Relaxed point defects in Ti7TaN8 (Fm-3m)

Each is one defect in a periodic cell, named by the atoms that it adds and removes. Nearby atoms may have rearranged, and its site needn't be the most stable one. Unless it was free, the lattice is the bulk crystal's, which may come from another functional.

One interstitial He atom (HeN32Ta4Ti28), relaxed in r2SCAN with the lattice free:
65
Lattice="0.0004 0.0004 -8.5416 8.5416 -0.0004 -0.0004 8.5424 -8.5419 -8.5416" pbc="T T T"
N 8.538 -8.53 -14.957
Ti 10.662 -8.519 -14.95
N 12.807 -8.526 -14.925
Ti 14.955 -8.524 -14.905
N 10.688 -8.526 -12.805
Ti 12.826 -8.509 -12.787
N 14.929 -8.531 -12.804
Ta 17.076 -8.535 -12.828
N 8.542 -6.381 -12.805
Ti 10.69 -6.378 -12.812
N 12.808 -6.41 -12.804
Ti 14.933 -6.403 -12.799
N 8.605 -8.463 -10.719
Ti 10.707 -8.524 -10.658
N 12.809 -8.531 -10.683
Ti 14.87 -8.441 -10.743
N 6.404 -6.388 -10.666
Ti 8.544 -6.362 -10.657
N 10.679 -6.389 -10.668
Ti 12.813 -6.403 -10.68
N 4.265 -4.262 -10.657
Ti 6.407 -4.284 -10.663
N 8.538 -4.26 -10.683
Ti 10.665 -4.255 -10.68
N 10.655 -8.53 -8.532
Ta 12.785 -8.535 -8.537
N 14.893 -8.464 -8.466
Ti 8.619 -8.449 -8.451
Ti 6.413 -6.362 -8.526
N 8.538 -6.413 -8.532
Ti 10.661 -6.407 -8.521
N 12.807 -6.381 -8.529
N 6.387 -4.26 -8.533
Ta 8.534 -4.283 -8.536
N 10.688 -4.262 -8.529
Ti 4.284 -4.242 -8.512
N 8.605 -2.175 -8.465
Ti 2.165 -2.113 -8.526
N 4.267 -2.139 -8.533
Ti 6.327 -2.199 -8.444
N 6.403 -6.389 -6.391
Ti 8.55 -6.407 -6.409
N 10.677 -6.391 -6.393
Ti 12.8 -6.378 -6.381
N 4.266 -4.26 -6.411
Ti 6.391 -4.255 -6.405
N 8.542 -4.262 -6.383
Ti 10.689 -4.268 -6.381
N 2.138 -2.124 -6.391
Ti 4.272 -2.136 -6.406
N 6.404 -2.122 -6.389
Ti 8.544 -2.114 -6.363
N 6.413 -4.262 -4.264
N 10.659 -4.26 -4.262
Ta 12.796 -4.273 -4.275
N 4.264 -2.114 -4.264
Ti 6.406 -2.12 -4.285
N 8.537 -2.139 -4.262
Ti 10.664 -2.136 -4.257
Ti 8.558 -4.243 -4.245
N 6.33 -2.197 -2.199
Ti 8.626 -2.199 -2.202
N 2.139 -2.122 -2.124
Ti 4.243 -2.12 -2.122
He 7.462 -1.067 -1.067

One Ti vacancy (N48Ta6Ti41), relaxed in r2SCAN:
95
Lattice="8.5129 -4.2564 4.2564 8.5129 4.2564 -4.2564 -4.2564 4.2564 8.5129" pbc="T T T"
N 6.386 2.134 -2.131
N 10.635 2.142 -2.124
N 8.512 4.202 -2.141
Ta 8.512 4.319 -0.063
N 2.118 0.001 0.001
Ta 4.265 0.014 0.005
N 6.406 0 0.002
N 10.62 0.002 0
Ta 12.761 0.005 0.014
N 14.908 0.001 0.001
N 4.249 2.148 0
Ti 6.393 2.127 -0.008
N 8.511 2.132 -0.01
Ti 10.632 2.123 -0.004
N 12.777 2.146 0.001
Ti 4.256 4.256 0
N 6.371 4.258 -0.001
Ti 0 0.052 0.052
Ti 2.083 2.132 0.062
Ti 4.256 -2.128 2.128
N 6.391 -2.124 2.142
N 10.64 -2.131 2.134
N 4.249 0.001 2.146
Ti 6.394 -0.004 2.123
N 8.514 -0.01 2.132
Ti 10.632 -0.008 2.127
N 12.777 0 2.148
Ti 2.083 0.064 2.129
Ti 14.942 0.062 2.132
N 2.201 2.129 2.128
Ti 4.325 2.123 2.134
N 6.415 2.13 2.126
Ti 8.513 2.128 2.128
N 10.611 2.126 2.13
Ti 12.701 2.134 2.123
Ti 2.083 4.194 2.124
N 4.249 4.256 2.109
Ti 6.393 4.264 2.129
N 8.511 4.267 2.124
Ti 10.632 4.261 2.133
Ti 4.256 6.397 2.14
N 6.386 6.388 2.122
N 8.514 -2.141 4.202
Ti 2.083 2.128 4.192
Ti 0 4.205 4.205
Ta 4.265 4.251 4.242
Ti 6.43 -2.128 4.321
Ta 8.514 -0.063 4.319
N 2.141 0.001 4.255
Ti 4.256 0 4.256
N 6.372 -0.001 4.258
N 10.655 -0.001 4.258
N -0.001 2.141 4.311
N 4.249 2.111 4.255
Ti 6.394 2.133 4.261
N 8.514 2.124 4.267
Ti 10.632 2.129 4.264
N 12.777 2.109 4.256
N 2.118 4.255 4.256
N 6.406 4.255 4.256
Ti 8.513 4.26 4.26
N 10.62 4.256 4.255
Ti 2.128 6.385 4.256
N 4.251 6.408 4.26
Ti 6.371 6.375 4.271
N 6.312 -2.129 6.385
Ti 6.43 -0.064 6.384
N 4.264 -0.001 6.367
N 8.514 0.054 6.397
Ti -0.006 2.142 6.442
N 2.122 2.124 6.371
Ti 4.256 2.128 6.384
N 6.391 2.114 6.38
N 10.64 2.122 6.388
Ti 8.519 2.186 6.399
Ti 2.115 4.242 6.394
N 4.251 4.229 6.392
Ti -2.128 4.256 6.385
N -0.005 4.253 6.361
Ti 6.385 4.256 6.385
N 8.518 4.284 6.377
Ti 10.655 4.271 6.375
Ti 4.251 6.327 6.371
Ti 0 6.373 6.373
Ti 6.429 -2.132 8.451
Ta 4.248 -0.014 8.508
N 6.395 -0.001 8.511
N -0.005 2.121 8.54
Ti 2.128 2.128 8.513
N 4.261 2.136 8.486
Ti 6.398 2.138 8.498
N 8.518 2.105 8.509
Ti 4.256 4.252 8.509
Ti 4.262 2.114 10.583
N 4.262 0.004 10.665

One Ta vacancy (N48Ta5Ti42), relaxed in r2SCAN:
95
Lattice="8.5129 -4.2564 4.2564 8.5129 4.2564 -4.2564 -4.2564 4.2564 8.5129" pbc="T T T"
N 8.517 4.246 -2.145
Ta 4.256 0.005 0.005
N 4.26 2.145 0.01
Ti 6.385 2.128 0
N 8.509 2.111 -0.01
Ti 10.631 2.118 0.002
N 12.766 2.118 -0.012
N 6.371 4.255 0.011
Ta 8.513 4.252 -0.005
Ti 8.506 0.009 0.063
N 6.384 -2.128 2.128
Ti 8.513 -2.121 2.135
N 10.642 -2.128 2.129
Ti 2.128 0 2.128
N 4.253 0.01 2.145
Ti 6.375 -0.002 2.139
N 8.509 0.012 2.139
Ti 10.641 0 2.128
N 12.773 -0.012 2.118
Ti 14.907 0.002 2.118
Ti -0.003 2.137 2.145
N 2.131 2.131 2.133
N 6.381 2.133 2.131
Ti 8.515 2.145 2.137
N 10.64 2.128 2.128
Ti 12.769 2.121 2.121
N 4.257 4.256 2.068
N 8.501 4.262 2.141
N 6.384 6.381 2.132
Ti 4.256 2.2 2.2
Ti 2.204 4.257 2.208
Ti 6.311 4.257 2.204
Ti 4.257 6.309 2.204
Ti 4.25 -0.063 4.248
Ti 12.776 -0.009 4.193
Ti 8.52 -4.193 4.265
Ti 6.385 -2.128 4.256
N 8.517 -2.118 4.268
Ti 10.651 -2.118 4.254
N 2.142 0.011 4.255
N 6.367 0.019 4.263
Ta 8.513 0.002 4.258
N 10.659 0.006 4.276
N 0.012 2.141 4.262
N 4.255 2.068 4.256
N 8.5 2.143 4.263
Ti 10.65 2.129 4.254
N 12.771 2.11 4.269
Ti 14.89 2.122 4.252
Ti 2.201 2.204 4.257
Ti 6.309 2.208 4.257
N 2.073 4.255 4.258
N 6.44 4.258 4.255
Ti 8.58 4.255 4.258
N 10.652 4.26 4.253
Ti 2.204 6.305 4.256
Ti 6.311 6.309 4.256
N 4.257 6.445 4.257
Ti 4.256 2.204 6.309
Ti 2.201 4.256 6.309
Ti 6.309 4.256 6.305
Ti 4.256 6.313 6.313
N 6.385 -2.129 6.385
Ti 2.136 -0.005 6.378
N 4.255 0.013 6.366
Ti 6.375 -0.002 6.385
N 8.525 0.006 6.4
Ti 0 2.128 6.385
N 2.128 2.132 6.381
N 6.383 2.132 6.381
Ti 8.513 2.128 6.385
N 10.643 2.125 6.388
N 0.012 4.251 6.371
N 4.255 4.257 6.445
N 8.5 4.25 6.37
Ti 10.65 4.259 6.384
Ti -0.003 6.368 6.376
N 2.131 6.38 6.382
N 6.381 6.382 6.38
Ti 8.515 6.376 6.368
Ta 4.256 0 8.513
N 6.373 -0.003 8.516
Ti 8.446 0.002 8.511
N -0.012 2.115 8.507
Ti 2.136 2.134 8.518
N 4.255 2.147 8.5
Ti 6.375 2.128 8.515
N 8.525 2.113 8.507
N -2.142 4.245 8.515
N 10.659 4.237 8.507
N 2.142 4.258 8.501
N 6.367 4.25 8.494
Ta 8.513 4.254 8.511
Ti 6.377 0.005 10.647
N 4.258 -0.013 10.66

One N vacancy (N47Ta6Ti42), relaxed in r2SCAN:
95
Lattice="8.5129 -4.2564 4.2564 8.5129 4.2564 -4.2564 -4.2564 4.2564 8.5129" pbc="T T T"
N 8.53 4.257 -2.158
Ti 4.266 2.127 -2.127
N 6.384 2.127 -2.127
Ti 8.501 2.13 -2.13
N 10.638 2.13 -2.13
Ti 6.403 4.25 -2.126
Ta 4.228 0.002 -0.002
N 6.39 -0.003 0.003
Ti 8.554 0.002 -0.002
N 10.631 0.001 -0.001
Ta 12.754 -0.002 0.002
N 14.894 0.003 -0.003
Ti 16.944 -0.003 0.003
N 4.25 2.148 0.002
Ti 6.357 2.109 -0.006
N 8.501 2.115 0
Ti 10.635 2.13 -0.005
N 12.776 2.143 -0.004
Ti 4.249 4.249 0.007
N 6.374 4.251 0
Ta 8.524 4.26 -0.017
Ti 4.266 -2.126 2.126
N 6.383 -2.128 2.128
Ti 8.5 -2.132 2.132
N 10.637 -2.131 2.131
N 4.249 -0.006 2.145
Ti 6.356 0.01 2.119
N 8.502 -0.006 2.115
Ti 10.639 -0.01 2.128
N 12.775 0.002 2.145
N 2.127 2.127 2.128
Ti 4.263 2.115 2.126
N 6.382 2.133 2.127
Ti 8.506 2.125 2.133
N 10.642 2.123 2.123
Ti 12.777 2.134 2.126
Ti 2.131 4.25 2.123
N 4.256 4.257 2.114
Ti 6.381 4.261 2.132
N 8.512 4.258 2.135
Ti 10.642 4.251 2.131
N 6.383 6.385 2.129
Ti 2.141 0.002 2.178
Ti 4.25 0.002 4.246
Ti 10.649 2.129 4.249
N 8.532 -2.162 4.251
Ti 6.409 -2.117 4.267
Ti 10.65 -2.081 4.255
N 2.153 -0.002 4.264
N 6.369 0.005 4.256
Ta 8.519 -0.018 4.26
N 10.661 0.004 4.252
Ti -2.126 2.134 4.263
N 0 2.142 4.256
Ti 2.124 2.125 4.252
N 4.256 2.121 4.255
Ti 6.386 2.125 4.262
N 8.515 2.138 4.256
N 12.772 2.109 4.26
Ti -0.008 4.25 4.264
N 6.409 4.249 4.259
N 2.117 4.256 4.262
Ta 4.267 4.273 4.253
Ti 8.506 4.267 4.255
N 10.626 4.257 4.251
Ti 6.397 6.335 4.255
Ti 2.147 6.382 4.263
N 4.273 6.415 4.256
N 6.388 -2.129 6.391
Ti 8.506 -2.133 6.371
N 4.259 0.001 6.375
Ti 6.392 0.007 6.384
N 8.516 -0.004 6.404
Ti 0.006 2.13 6.398
N 2.126 2.129 6.379
Ti 4.25 2.123 6.388
N 6.385 2.133 6.39
Ti 8.52 2.131 6.379
N 10.644 2.121 6.385
Ti 12.762 2.142 6.39
Ti 10.665 4.246 6.373
N -0.007 4.254 6.365
Ti 2.101 4.263 6.404
N 4.244 4.256 6.397
Ti 6.379 4.262 6.383
N 8.519 4.261 6.37
Ta 4.263 -0.004 8.531
N 6.405 0.004 8.509
N -0.007 2.111 8.518
Ti 2.1 2.137 8.503
N 4.245 2.141 8.519
Ti 6.382 2.128 8.522
N 8.518 2.111 8.511
Ti 6.394 0.001 10.593
N 4.275 0.005 10.674
